Relaxed surfaces of Mn2IrPd2 (Cmmm)

Miller indices refer to the conventional cell with roughly a = 3.9 Å, b = 19.2 Å, c = 3.9 Å. A slab's termination, or an adsorbate's site, needn't be the most stable one. Unless it was free, the lattice is the bulk crystal's, which may come from another functional.

A (010) slab (4 Ir, 8 Mn and 8 Pd atoms, net moment 2.8 μB), relaxed in r2SCAN:
20
Lattice="3.8623 0 0 0 3.8668 0 0 0 31.4874" pbc="T T F"
Pd 1.931 0 7.209
Pd 0 1.933 7.209
Mn 0 0 9.025
Ir 1.931 1.933 9.187
Mn 1.931 0 10.946
Mn 0 1.933 10.945
Ir 1.931 1.933 12.716
Mn 0 0 12.864
Pd 1.931 0 14.72
Pd 0 1.933 14.724
Pd 0 0 16.768
Pd 1.931 1.933 16.764
Mn 1.931 0 18.623
Ir 0 1.933 18.771
Mn 0 0 20.541
Mn 1.931 1.933 20.543
Ir 0 1.933 22.3
Mn 1.931 0 22.462
Pd 0 0 24.279
Pd 1.931 1.933 24.278

A (151) slab (10 Ir, 20 Mn and 20 Pd atoms, net moment 6.2 μB), relaxed in r2SCAN:
50
Lattice="5.4653 0 0 1.3584 11.7865 0 0 0 23.391" pbc="T T F"
Mn 1.362 3.992 7.184
Mn 4.093 3.992 7.176
Mn 2.725 6.38 7.245
Pd 1.339 8.636 7.224
Pd 4.096 8.63 7.22
Mn 5.464 1.559 7.272
Ir 5.456 6.149 7.316
Pd 2.734 11.11 7.272
Pd 5.446 11.119 7.274
Ir 2.726 1.716 7.403
Ir 2.729 4.603 9.35
Mn 1.359 2.375 9.464
Mn 4.099 2.373 9.46
Mn 5.458 4.72 9.455
Pd 1.371 7.049 9.455
Pd 4.084 7.055 9.466
Pd 2.723 9.5 9.509
Pd 5.458 9.501 9.522
Mn 4.088 11.782 9.486
Ir 5.464 0.125 9.565
Ir 5.461 3.034 11.595
Pd 1.364 5.45 11.641
Pd 4.089 5.445 11.632
Mn 1.365 0.792 11.696
Mn 4.097 0.792 11.696
Mn 2.729 3.147 11.685
Pd 2.724 7.921 11.75
Mn 1.359 10.224 11.706
Pd 5.464 7.925 11.759
Ir 4.092 10.337 11.796
Ir 2.73 1.459 13.826
Mn 5.465 1.589 13.905
Pd 1.365 3.87 13.882
Pd 4.095 3.869 13.869
Pd 2.717 6.322 13.936
Pd 5.469 6.315 13.925
Mn 4.095 8.651 13.937
Mn 2.729 10.995 13.927
Mn 5.454 10.997 13.931
Ir 1.359 8.767 14.041
Ir 1.362 11.654 15.988
Mn 2.731 0.025 16.119
Pd 1.353 2.261 16.119
Pd 4.107 2.251 16.117
Mn 1.363 6.991 16.146
Ir 4.097 7.222 16.075
Pd 2.749 4.734 16.167
Pd 5.457 4.74 16.171
Mn 2.725 9.378 16.207
Mn 5.46 9.378 16.215
